Relaxed structures from a DFT study of N in place of O at the 180° domain wall on (010) in polar orthorhombic (Pca21) Hf0.5Zr0.5O2

They can include metastable forms and reference structures, such as a clean host or a free molecule. Learned potentials proposed many of the starting structures, and made any amorphous part.

The defect with the wall at one place (Hf36NO143Zr36, charge -1), relaxed in r2SCAN+rVV10:
216
Lattice="5.1317 5.1459 0 -5.1317 5.1459 0 -0.1267 0.0529 44.6386" pbc="T T T"
O 1.263 3.727 -0.004
O -1.284 4 0.004
O 3.848 4 0.004
O -3.89 6.205 0.011
O 1.242 6.205 0.011
O 1.263 8.873 -0.004
Hf 0.019 2.518 1.17
Zr -2.508 5.231 1.191
Zr 2.624 5.231 1.191
Hf 0.019 7.663 1.17
O -0.805 0.816 2.229
O 1.759 1.898 2.189
O -0.805 5.962 2.229
O 1.759 7.043 2.189
O -0.914 3.422 2.718
O -0.914 8.568 2.718
O -3.48 4.438 2.766
O 1.652 4.438 2.766
Zr -2.618 2.741 3.802
Zr 2.514 2.741 3.802
Hf -0.054 5.039 3.82
Hf -0.054 10.185 3.82
O -1.307 1.426 4.798
O -3.89 6.359 4.793
O 1.242 6.359 4.793
O -1.307 6.572 4.798
O -1.302 3.994 5.15
O 3.829 3.994 5.15
O 1.246 3.791 5.152
O 1.246 8.937 5.152
Hf -0.048 2.464 6.128
Zr -2.611 5.318 6.138
Zr 2.521 5.318 6.138
Hf -0.048 7.61 6.128
O 1.709 1.891 7.146
O 1.709 7.037 7.146
O -0.855 5.955 7.186
O 4.277 5.955 7.186
O -0.789 3.37 7.743
O -0.789 8.516 7.743
O -3.365 4.473 7.771
O 1.767 4.473 7.771
Zr -2.546 2.704 8.761
Zr 2.585 2.704 8.761
Hf 0.006 5.072 8.776
Hf 0.006 10.217 8.776
O -3.798 6.292 9.848
O 1.333 6.292 9.848
O -1.219 1.488 9.866
O -1.219 6.634 9.865
O 1.223 3.662 10.016
O -1.329 4.111 10.024
O 3.802 4.111 10.024
O 1.223 8.808 10.016
Hf -0.096 2.602 11.198
Zr -2.665 5.19 11.193
Zr 2.466 5.19 11.193
Hf -0.096 7.748 11.198
O 1.196 1.558 12.419
O -1.394 3.622 12.42
O -3.978 4.168 12.414
O 1.154 4.168 12.414
O -1.358 6.232 12.43
O 3.774 6.232 12.43
O 1.196 6.704 12.419
O -1.394 8.768 12.42
Zr 2.482 2.587 13.691
Hf -0.089 5.2 13.69
Hf 5.043 5.2 13.69
Zr 2.482 7.732 13.692
O 1.141 3.682 14.821
O -1.411 4.117 14.829
O 3.721 4.117 14.829
O 1.141 8.828 14.821
O 1.077 1.162 14.981
O -1.474 1.483 14.994
O 1.077 6.308 14.981
O -1.474 6.629 14.993
Hf -0.174 2.718 16.102
Zr -2.754 5.077 16.119
Zr 2.378 5.077 16.119
Hf -0.174 7.864 16.102
O -1.957 3.298 17.062
O 3.175 3.298 17.062
O 0.6 4.432 17.09
O 0.599 9.578 17.09
O 0.714 1.833 17.667
O -1.846 5.894 17.704
O 3.285 5.893 17.706
O 0.715 6.978 17.666
Zr -2.649 7.602 18.744
Zr 2.483 7.6 18.743
Hf -0.082 0.186 18.753
Hf -0.082 5.334 18.751
O 1.169 3.809 19.666
O -1.381 3.977 19.661
O 3.75 3.977 19.663
O 1.168 8.951 19.665
O -1.364 1.389 20.073
O -3.946 6.395 20.067
O 1.185 6.394 20.069
O -1.363 6.536 20.069
Hf -0.095 2.772 21.039
Zr -2.659 5.018 21.05
Hf -0.093 7.912 21.045
Zr 2.471 5.02 21.053
O -1.964 3.247 21.96
O 0.593 4.497 21.989
O -1.961 8.395 21.958
O 0.594 9.643 21.981
O 0.621 1.911 22.684
O -1.92 5.838 22.708
O 3.2 5.834 22.722
O 0.625 7.056 22.698
Hf -0.067 0.197 23.699
Hf -0.064 5.339 23.715
Zr -2.631 7.586 23.696
Zr 2.51 7.594 23.71
O 1.212 3.828 24.6
O 3.789 3.945 24.586
O -1.369 3.972 24.586
O 1.195 8.969 24.591
O -1.333 1.366 25.044
O -3.914 6.389 24.993
O 1.221 6.406 25.032
O -1.338 6.523 25.033
Hf -0.05 2.755 26.018
Zr -2.646 5.024 25.995
Zr 2.509 5.003 25.981
Hf -0.053 7.911 25.979
O -1.968 3.233 26.881
O 0.618 4.534 26.908
O -1.906 8.395 26.897
O 0.621 9.613 26.922
N 0.655 1.912 27.67
O -1.86 5.797 27.674
O 3.165 5.789 27.71
O 0.645 7.074 27.669
Hf -0.029 0.234 28.618
Hf -0.018 5.35 28.634
Zr -2.659 7.547 28.579
Zr 2.547 7.578 28.62
O -3.877 3.842 29.545
O -1.299 3.93 29.543
O 1.245 3.854 29.567
O -1.315 9.079 29.566
O -1.317 1.361 30.015
O 1.245 6.42 30.001
O -1.31 6.49 30.003
O -3.889 6.401 30.065
Hf -0.029 2.767 30.884
Zr -2.593 4.999 30.895
Zr 2.538 4.996 30.886
Hf -0.047 7.923 30.868
O -1.914 3.237 31.859
O -4.494 4.477 31.892
O 0.632 4.485 31.889
O -1.918 8.384 31.871
O 0.595 1.93 32.628
O -1.953 5.802 32.647
O 3.182 5.802 32.642
O 0.602 7.068 32.607
Hf -0.066 5.343 33.55
Zr -2.634 7.578 33.546
Zr 2.496 7.576 33.536
Hf -0.067 0.193 33.55
O 1.213 3.826 34.504
O -1.338 3.942 34.498
O 3.794 3.943 34.503
O 1.212 8.969 34.504
O -1.355 1.375 34.939
O -3.935 6.39 34.939
O 1.196 6.393 34.933
O -1.352 6.521 34.941
Hf -0.068 2.764 35.826
Zr -2.631 5.006 35.833
Zr 2.499 5.009 35.834
Hf -0.066 7.911 35.828
O -1.928 3.253 36.815
O -4.505 4.473 36.841
O 0.624 4.474 36.839
O -1.929 8.4 36.815
O 0.591 1.914 37.541
O 0.593 7.059 37.54
O -1.963 5.816 37.565
O 3.169 5.816 37.567
Hf -0.1 0.188 38.492
Hf -0.1 5.333 38.492
Zr -2.667 7.587 38.483
Zr 2.465 7.587 38.484
O 1.175 3.81 39.47
O -1.373 3.962 39.467
O 3.759 3.962 39.467
O 1.175 8.955 39.47
O -1.383 1.408 39.86
O -3.965 6.361 39.855
O 1.166 6.361 39.855
O -1.383 6.554 39.859
Hf -0.081 2.749 40.785
Zr -2.647 5.028 40.802
Zr 2.485 5.028 40.802
Hf -0.081 7.894 40.784
O -1.778 3.351 41.871
O -4.344 4.345 41.92
O 0.788 4.346 41.919
O -1.778 8.497 41.871
O 0.622 1.82 42.406
O -1.941 5.88 42.446
O 3.19 5.88 42.446
O 0.622 6.966 42.406
Zr 2.331 2.55 43.408
Hf -0.193 5.258 43.433
Hf 4.939 5.258 43.433
Zr 2.331 7.696 43.408
O -1.434 1.576 44.617
O -1.434 6.722 44.617

The defect with the wall at one place (Hf36NO143Zr36, charge -1), relaxed in r2SCAN+rVV10:
216
Lattice="5.1317 5.1459 0 -5.1317 5.1459 0 -0.1267 0.0529 44.6386" pbc="T T T"
O -1.245 1.522 0.006
O -3.828 6.193 0.029
O 1.304 6.193 0.029
O -1.245 6.668 0.005
Hf 0.052 2.549 1.225
Hf 0.051 7.696 1.224
Zr -2.472 5.197 1.254
Zr 2.66 5.197 1.255
O 1.725 1.816 2.23
O 1.723 6.96 2.231
O -0.841 0.884 2.276
O -0.841 6.03 2.275
O -1.103 3.519 2.62
O -1.103 8.664 2.622
O -3.673 4.323 2.659
O 1.46 4.323 2.661
Zr -2.671 2.735 3.823
Zr 2.461 2.734 3.826
Hf -0.107 5.032 3.84
Hf -0.108 10.175 3.841
O -1.348 1.429 4.787
O -3.927 6.337 4.774
O 1.205 6.339 4.778
O -1.346 6.576 4.787
O 1.195 3.799 5.138
O -1.353 3.969 5.133
O 3.778 3.969 5.138
O 1.196 8.942 5.138
Hf -0.076 2.438 6.144
Zr -2.642 5.324 6.159
Zr 2.489 5.327 6.16
Hf -0.075 7.582 6.152
O 1.786 1.954 7.053
O -0.775 5.851 7.084
O 4.357 5.854 7.083
O 1.779 7.093 7.073
O -0.835 3.299 7.773
O -3.415 4.499 7.803
O 1.724 4.505 7.809
O -0.839 8.441 7.782
Zr -2.689 2.771 8.821
Zr 2.426 2.758 8.809
Hf -0.138 4.995 8.811
Hf -0.141 10.141 8.804
O 1.134 1.255 9.625
O 1.144 6.412 9.689
O -1.393 6.508 9.676
O 3.726 6.495 9.695
O -1.4 3.93 10.122
O 1.136 3.854 10.127
O 3.716 3.931 10.141
O 1.129 8.988 10.144
Hf -0.088 2.405 11.095
Zr 2.423 5.341 11.075
Zr -2.703 5.384 11.093
Hf -0.141 7.573 11.066
N 1.78 1.967 11.975
O -0.735 5.822 12.004
O 4.301 5.834 12.035
O 1.762 7.12 11.986
O -0.801 3.279 12.769
O -3.362 4.51 12.806
O 1.781 4.582 12.816
O -0.74 8.412 12.786
Zr 2.446 2.744 13.665
Zr -2.683 2.763 13.707
Hf -0.11 4.997 13.726
Hf -0.1 10.153 13.721
O -1.384 6.505 14.648
O 1.159 1.242 14.684
O -1.385 1.372 14.657
O 1.159 6.41 14.654
O 1.161 3.83 15.096
O -1.383 3.938 15.099
O 3.775 3.962 15.105
O 1.179 8.968 15.107
Hf -0.109 2.432 15.989
Zr -2.673 5.336 15.996
Zr 2.457 5.33 15.984
Hf -0.117 7.583 15.981
O 1.761 1.953 16.974
O -0.795 5.868 16.992
O 4.329 5.872 17.003
O 1.757 7.093 16.967
O -0.766 3.285 17.706
O -3.344 4.534 17.733
O 1.788 4.534 17.727
O -0.764 8.427 17.707
Zr -2.648 2.759 18.638
Zr 2.486 2.764 18.645
Hf -0.081 5.012 18.651
Hf -0.082 10.156 18.653
O -1.36 1.387 19.622
O -3.943 6.392 19.617
O 1.19 6.392 19.617
O -1.359 6.532 19.619
O 1.204 3.807 20.026
O -1.345 3.974 20.023
O 3.786 3.974 20.025
O 1.204 8.95 20.027
Hf -0.094 2.449 20.941
Zr -2.659 5.325 20.949
Hf -0.094 7.594 20.941
Zr 2.473 5.327 20.951
O 1.675 1.891 21.981
O -0.887 5.945 22.02
O 4.245 5.947 22.021
O 1.673 7.036 21.982
O -0.778 3.348 22.6
O -3.353 4.484 22.627
O 1.778 4.484 22.628
O -0.778 8.494 22.599
Zr -2.557 2.704 23.576
Zr 2.575 2.704 23.575
Hf -0.005 5.064 23.592
Hf -0.005 10.209 23.592
O -1.253 1.475 24.708
O -3.834 6.298 24.696
O 1.298 6.298 24.696
O -1.253 6.62 24.707
O 1.228 3.664 24.86
O -1.323 4.1 24.868
O 3.808 4.1 24.868
O 1.228 8.81 24.86
Hf -0.093 2.584 26.005
Zr -2.664 5.193 26.004
Zr 2.468 5.192 26.004
Hf -0.093 7.73 26.005
O 1.179 1.55 27.261
O -1.346 3.614 27.272
O -3.931 4.16 27.266
O 1.201 4.16 27.267
O -1.375 6.224 27.271
O 3.756 6.224 27.271
O 1.179 6.696 27.261
O -1.346 8.76 27.272
Hf -0.085 0.038 28.499
Hf -0.085 5.184 28.499
Zr -2.647 7.734 28.502
Zr 2.485 7.734 28.502
O 1.147 3.674 29.663
O -1.405 4.114 29.67
O 3.727 4.114 29.67
O 1.147 8.82 29.663
O -1.504 1.482 29.841
O -4.085 6.299 29.826
O 1.047 6.299 29.826
O -1.504 6.628 29.841
Hf -0.186 2.714 30.917
Zr -2.765 5.072 30.932
Zr 2.367 5.072 30.932
Hf -0.186 7.86 30.917
O -1.97 3.292 31.902
O 0.585 4.43 31.929
O -1.97 8.438 31.902
O 0.585 9.576 31.929
O 0.666 1.842 32.518
O 0.666 6.988 32.518
O -1.896 5.877 32.557
O 3.236 5.877 32.557
Hf -0.116 0.182 33.571
Hf -0.115 5.328 33.571
Zr -2.683 7.598 33.56
Zr 2.449 7.598 33.56
O 1.142 3.805 34.51
O -1.407 3.971 34.507
O 3.724 3.971 34.508
O 1.142 8.951 34.51
O -1.404 1.389 34.913
O -3.988 6.388 34.91
O 1.144 6.388 34.91
O -1.404 6.535 34.913
Hf -0.126 2.764 35.861
Zr -2.693 5.018 35.87
Zr 2.439 5.018 35.87
Hf -0.126 7.91 35.861
O -1.984 3.254 36.812
O 0.571 4.483 36.836
O -1.984 8.4 36.812
O 0.571 9.629 36.836
O 0.578 1.907 37.53
O 0.578 7.052 37.53
O -1.977 5.83 37.555
O 3.155 5.831 37.555
Hf -0.12 0.191 38.525
Hf -0.12 5.337 38.525
Zr -2.687 7.593 38.52
Zr 2.444 7.593 38.52
O 1.144 3.814 39.459
O -1.405 3.967 39.457
O 3.727 3.967 39.458
O 1.144 8.959 39.459
O -1.393 1.402 39.858
O -3.976 6.377 39.855
O 1.156 6.377 39.855
O -1.393 6.548 39.858
Hf -0.105 2.755 40.816
Zr -2.671 5.032 40.834
Zr 2.46 5.032 40.834
Hf -0.105 7.901 40.816
O -1.867 3.31 41.826
O -1.867 8.456 41.826
O -4.437 4.407 41.866
O 0.695 4.407 41.866
O 0.62 1.856 42.428
O 0.62 7.002 42.428
O -1.941 5.862 42.463
O 3.191 5.862 42.464
Hf -0.164 0.134 43.473
Hf -0.164 5.28 43.473
Zr -2.761 7.674 43.459
Zr 2.371 7.674 43.459
O 1.114 3.762 44.594
O -1.433 4.06 44.602
O 3.699 4.06 44.603
O 1.114 8.908 44.594

The defect with the wall at one place (Hf36NO143Zr36, charge -1), relaxed in r2SCAN+rVV10:
216
Lattice="5.1317 5.1459 0 -5.1317 5.1459 0 -0.1267 0.0529 44.6386" pbc="T T T"
O -1.198 1.356 0.222
O -3.781 6.377 0.22
O 1.351 6.377 0.22
O -1.198 6.502 0.222
Hf 0.076 2.75 1.157
Zr -2.489 4.99 1.167
Zr 2.642 4.99 1.167
Hf 0.076 7.896 1.157
O -1.799 3.225 2.101
O -4.378 4.473 2.126
O 0.754 4.473 2.126
O -1.799 8.371 2.101
O 0.76 1.895 2.84
O 0.761 7.041 2.84
O -1.794 5.805 2.865
O 3.337 5.805 2.865
Hf 0.075 0.18 3.833
Hf 0.075 5.325 3.833
Zr -2.492 7.569 3.828
Zr 2.64 7.569 3.828
O -3.793 3.808 4.748
O 1.339 3.808 4.748
O -1.211 3.938 4.745
O -1.211 9.084 4.745
O -1.202 1.362 5.177
O -3.784 6.384 5.175
O 1.348 6.384 5.174
O -1.202 6.508 5.177
Hf 0.07 2.757 6.123
Zr -2.495 4.997 6.133
Zr 2.636 4.997 6.133
Hf 0.07 7.903 6.122
O -1.805 3.231 7.057
O -4.383 4.482 7.081
O 0.749 4.482 7.081
O -1.804 8.377 7.056
O 0.761 1.901 7.795
O -1.793 5.815 7.819
O 3.339 5.814 7.82
O 0.763 7.046 7.794
Hf 0.076 0.185 8.799
Hf 0.076 5.333 8.797
Zr -2.491 7.577 8.794
Zr 2.64 7.576 8.794
O -3.795 3.812 9.703
O 1.337 3.816 9.704
O -1.213 3.947 9.699
O -1.213 9.093 9.701
O -1.199 1.369 10.134
O -3.78 6.392 10.129
O 1.351 6.391 10.131
O -1.197 6.516 10.13
Hf 0.07 2.767 11.086
Zr -2.493 5.004 11.098
Zr 2.636 5.005 11.101
Hf 0.072 7.906 11.092
O -1.804 3.236 12.012
O -4.379 4.49 12.034
O 0.751 4.489 12.042
O -1.802 8.385 12.011
O 0.765 1.906 12.744
O -1.777 5.828 12.767
O 3.344 5.824 12.781
O 0.769 7.051 12.757
Hf 0.079 0.19 13.756
Hf 0.081 5.332 13.771
Zr -2.486 7.58 13.754
Zr 2.655 7.588 13.768
O -3.793 3.816 14.659
O 1.355 3.822 14.668
O -1.226 3.968 14.653
O -1.2 9.087 14.653
O -1.19 1.364 15.106
O -3.771 6.383 15.055
O 1.363 6.4 15.095
O -1.195 6.521 15.095
Hf 0.088 7.908 16.047
Hf 0.092 2.752 16.087
Zr -2.504 5.022 16.065
Zr 2.651 5 16.051
O -1.82 3.234 16.959
O -4.363 4.461 16.999
O 0.765 4.528 16.988
O -1.759 8.396 16.974
N 0.797 1.906 17.741
O -1.718 5.801 17.746
O 0.787 7.069 17.741
O 3.307 5.793 17.782
Hf 0.102 0.233 18.694
Zr -2.454 2.435 18.697
Hf 0.114 5.349 18.712
Zr -2.527 7.55 18.656
O -3.749 3.842 19.634
O -1.171 3.935 19.632
O 1.373 3.853 19.657
O -1.187 9.085 19.656
O -1.191 1.367 20.095
O -3.763 6.402 20.148
O 1.371 6.42 20.083
O -1.183 6.495 20.085
Hf 0.098 2.77 20.975
Zr -2.466 5.004 20.985
Zr 2.664 5 20.977
Hf 0.079 7.926 20.958
O -1.784 3.244 21.957
O -4.365 4.479 21.991
O 0.762 4.486 21.987
O -1.788 8.392 21.97
O 0.722 1.932 22.721
O -1.827 5.812 22.74
O 3.309 5.812 22.736
O 0.73 7.07 22.7
Hf 0.052 0.198 23.648
Hf 0.053 5.348 23.648
Zr -2.516 7.586 23.645
Zr 2.614 7.584 23.634
O -3.804 3.829 24.612
O 1.328 3.832 24.612
O -1.223 3.951 24.604
O -1.223 9.098 24.609
O -1.241 1.383 25.043
O -3.822 6.399 25.044
O 1.31 6.402 25.038
O -1.238 6.529 25.045
Hf 0.044 2.774 25.936
Zr -2.519 5.015 25.943
Zr 2.611 5.018 25.944
Hf 0.045 7.921 25.938
O -1.829 3.257 26.921
O -4.408 4.491 26.948
O 0.721 4.492 26.946
O -1.829 8.404 26.922
O 0.699 1.928 27.661
O -1.855 5.824 27.686
O 3.276 5.824 27.687
O 0.702 7.073 27.661
Hf 0.017 0.205 28.613
Hf 0.016 5.35 28.613
Zr -2.551 7.594 28.604
Zr 2.582 7.594 28.605
O -3.842 3.836 29.568
O 1.29 3.836 29.567
O -1.26 3.961 29.564
O -1.26 9.106 29.564
O -1.272 1.39 29.997
O -3.855 6.407 29.995
O 1.277 6.407 29.995
O -1.272 6.536 29.997
Hf 0.01 2.781 30.902
Zr -2.556 5.024 30.909
Zr 2.576 5.023 30.909
Hf 0.01 7.927 30.902
O -1.865 3.262 31.876
O -4.444 4.5 31.902
O 0.688 4.5 31.902
O -1.865 8.408 31.876
O 0.673 1.933 32.616
O -1.882 5.832 32.641
O 3.249 5.832 32.641
O 0.673 7.079 32.616
Hf -0.011 0.211 33.578
Hf -0.011 5.357 33.578
Zr -2.578 7.601 33.57
Zr 2.554 7.601 33.57
O -3.872 3.842 34.522
O 1.26 3.842 34.522
O -1.29 3.968 34.518
O -1.29 9.114 34.518
O -3.879 6.415 34.95
O 1.252 6.415 34.95
O -1.297 1.396 34.952
O -1.297 6.542 34.952
Hf -0.018 2.788 35.867
Zr -2.583 5.03 35.875
Zr 2.549 5.03 35.875
Hf -0.017 7.934 35.867
O -1.892 3.267 36.83
O -1.893 8.413 36.83
O -4.472 4.509 36.856
O 0.66 4.509 36.856
O 0.652 1.938 37.57
O -1.903 5.84 37.596
O 3.229 5.841 37.596
O 0.652 7.084 37.57
Hf -0.032 0.218 38.543
Hf -0.032 5.364 38.543
Zr -2.598 7.607 38.535
Zr 2.533 7.607 38.535
O -3.895 3.848 39.477
O 1.237 3.848 39.477
O -1.313 3.975 39.473
O -1.313 9.121 39.473
O -1.314 1.402 39.906
O -3.897 6.422 39.904
O 1.235 6.422 39.904
O -1.314 6.548 39.906
Hf -0.037 2.795 40.831
Zr -2.603 5.036 40.84
Zr 2.529 5.036 40.84
Hf -0.038 7.941 40.831
O -1.913 3.272 41.785
O -4.492 4.517 41.81
O 0.64 4.517 41.81
O -1.913 8.418 41.785
O 0.639 1.943 42.524
O -1.915 5.849 42.55
O 3.216 5.849 42.55
O 0.64 7.089 42.524
Hf -0.045 0.225 43.507
Hf -0.045 5.371 43.507
Zr -2.612 7.614 43.501
Zr 2.52 7.614 43.501
O -3.911 3.854 44.431
O 1.221 3.854 44.431
O -1.329 3.983 44.428
O -1.329 9.129 44.428

The defect with the wall at one place (Hf36NO143Zr36, charge -1), relaxed in r2SCAN+rVV10:
216
Lattice="5.1317 5.1459 0 -5.1317 5.1459 0 -0.1267 0.0529 44.6386" pbc="T T T"
O -3.813 6.203 0.008
O 1.319 6.202 0.008
Hf 0.082 2.522 1.185
Zr -2.443 5.224 1.212
Zr 2.689 5.224 1.213
Hf 0.083 7.668 1.186
O -0.74 0.818 2.22
O 1.824 1.893 2.178
O -0.74 5.964 2.22
O 1.824 7.039 2.178
O -0.906 3.44 2.691
O -3.472 4.417 2.74
O 1.66 4.418 2.74
O -0.907 8.586 2.69
Zr -2.587 2.745 3.816
Zr 2.544 2.745 3.816
Hf -0.023 5.029 3.833
Hf -0.023 10.175 3.833
O -1.266 1.418 4.769
O -3.848 6.362 4.763
O 1.284 6.362 4.763
O -1.266 6.564 4.768
O 1.274 3.809 5.149
O -1.274 3.968 5.146
O 3.858 3.968 5.146
O 1.274 8.955 5.149
Hf 0.003 2.442 6.129
Zr -2.562 5.331 6.138
Zr 2.569 5.33 6.138
Hf 0.002 7.588 6.128
O -0.698 0.721 7.088
O 1.858 1.951 7.063
O -0.697 5.865 7.087
O 1.855 7.095 7.064
O -0.722 3.306 7.775
O -3.3 4.511 7.798
O 1.833 4.512 7.8
O -0.724 8.451 7.773
Zr -2.578 2.755 8.785
Zr 2.554 2.756 8.788
Hf -0.013 5.014 8.791
Hf -0.016 10.158 8.791
O -1.271 1.391 9.706
O -3.856 6.382 9.697
O 1.28 6.381 9.706
O -1.268 6.537 9.705
O 1.257 3.81 10.11
O -1.291 3.965 10.107
O 3.84 3.966 10.108
O 1.257 8.952 10.105
Hf -0.02 2.449 11.079
Zr -2.586 5.322 11.094
Zr 2.545 5.323 11.102
Hf -0.016 7.59 11.086
O 1.787 1.919 12.032
O -0.782 0.772 12.088
O -0.783 5.911 12.09
O 1.783 7.06 12.06
O -0.742 3.336 12.698
O -3.331 4.474 12.708
O 1.804 4.485 12.726
O -0.752 8.49 12.686
Zr -2.52 2.714 13.743
Zr 2.595 2.703 13.719
Hf 0.01 5.056 13.749
Hf 0.02 10.197 13.73
O -3.755 6.293 14.712
O -1.19 1.458 14.818
O 1.36 6.299 14.786
O -1.185 6.629 14.777
O 1.224 3.669 14.961
O -1.347 4.107 14.953
O 3.801 4.086 14.957
O 1.213 8.823 14.956
Zr 2.492 5.18 16.139
Hf -0.041 2.567 16.178
Zr -2.698 5.209 16.172
Hf -0.078 7.718 16.15
O -1.286 6.229 17.344
N 1.216 1.462 17.366
O -1.344 3.631 17.379
O -3.932 4.04 17.368
O 1.198 4.135 17.365
O 3.737 6.226 17.414
O 1.216 6.652 17.366
O -1.354 8.777 17.358
Zr 2.471 2.552 18.567
Hf -5.128 5.213 18.571
Hf -0.053 5.189 18.612
Zr 2.515 7.716 18.605
O 1.201 3.695 19.773
O -1.35 4.102 19.786
O 3.804 4.127 19.791
O 1.215 8.848 19.781
O 1.075 6.318 19.941
O -1.476 6.611 19.943
O 1.058 1.166 20.008
O -1.488 1.496 19.984
Hf -0.14 2.725 21.015
Zr -2.717 5.071 21.026
Zr 2.428 5.07 21.005
Hf -0.158 7.881 20.991
O -1.931 3.297 22.025
O 0.623 4.446 22.04
O -1.942 8.431 22.011
O 0.624 9.583 22.054
O 0.652 7.018 22.648
O 0.651 1.876 22.674
O -1.902 5.868 22.696
O 3.229 5.861 22.692
Zr 2.461 7.6 23.647
Hf -0.097 0.19 23.665
Hf -0.096 5.337 23.657
Zr -2.665 7.604 23.655
O 1.173 3.819 24.63
O -1.376 3.97 24.626
O 3.754 3.969 24.626
O 1.173 8.962 24.633
O -1.396 1.393 25.041
O -3.975 6.394 25.043
O 1.153 6.393 25.035
O -1.393 6.54 25.041
Hf -0.107 2.771 25.95
Zr -2.67 5.021 25.956
Zr 2.459 5.023 25.956
Hf -0.106 7.916 25.952
O -1.972 3.256 26.926
O -1.973 8.403 26.925
O 0.581 4.489 26.95
O 0.581 9.635 26.951
O 0.573 1.925 27.662
O -1.979 5.821 27.687
O 3.152 5.821 27.687
O 0.576 7.069 27.66
Hf -0.105 0.202 28.618
Hf -0.105 5.348 28.619
Zr -2.671 7.588 28.608
Zr 2.462 7.588 28.609
O 1.173 3.832 29.558
O -1.376 3.953 29.555
O 3.755 3.953 29.555
O 1.173 8.978 29.558
O -1.386 1.382 29.993
O -3.968 6.402 29.99
O 1.164 6.402 29.99
O -1.385 6.529 29.993
Hf -0.101 2.774 30.895
Zr -2.667 5.016 30.901
Zr 2.465 5.016 30.901
Hf -0.101 7.92 30.895
O -1.976 3.251 31.857
O 0.578 4.493 31.882
O -1.976 8.397 31.857
O 0.578 9.639 31.882
O 0.572 1.926 32.601
O -1.982 5.818 32.627
O 3.15 5.818 32.627
O 0.572 7.072 32.601
Hf -0.101 0.201 33.563
Hf -0.101 5.347 33.563
Zr -2.666 7.586 33.555
Zr 2.465 7.586 33.554
O 1.176 3.831 34.493
O -1.374 3.952 34.491
O 3.758 3.952 34.491
O 1.176 8.977 34.493
O -1.378 1.382 34.928
O -3.96 6.4 34.925
O 1.172 6.4 34.925
O -1.378 6.528 34.928
Hf -0.094 2.771 35.84
Zr -2.66 5.015 35.848
Zr 2.471 5.015 35.847
Hf -0.094 7.917 35.84
O -1.958 3.254 36.8
O -4.536 4.487 36.825
O 0.596 4.486 36.825
O -1.959 8.4 36.8
O 0.588 1.918 37.531
O 0.588 7.064 37.531
O -1.966 5.823 37.556
O 3.166 5.823 37.556
Hf -0.097 0.194 38.506
Hf -0.097 5.34 38.506
Zr -2.664 7.592 38.499
Zr 2.468 7.592 38.499
O 1.174 3.816 39.452
O -1.374 3.965 39.45
O 3.758 3.965 39.45
O 1.174 8.962 39.452
O -3.952 6.375 39.848
O 1.179 6.375 39.847
O -1.37 1.404 39.852
O -1.37 6.55 39.852
Hf -0.074 2.753 40.795
Zr -2.641 5.032 40.812
Zr 2.491 5.032 40.812
Hf -0.074 7.899 40.795
O -1.818 3.319 41.827
O -1.818 8.465 41.827
O -4.386 4.39 41.871
O 0.746 4.39 41.87
O 0.645 1.851 42.415
O 0.646 6.997 42.415
O -1.916 5.859 42.451
O 3.215 5.859 42.451
Zr -2.743 7.685 43.434
Zr 2.389 7.685 43.434
Hf -0.142 0.125 43.452
Hf -0.142 5.271 43.452
O -1.358 1.571 44.615
O 1.164 3.782 44.607
O -1.382 4.045 44.617
O 3.75 4.045 44.616
O -1.357 6.717 44.615
O 1.164 8.928 44.607
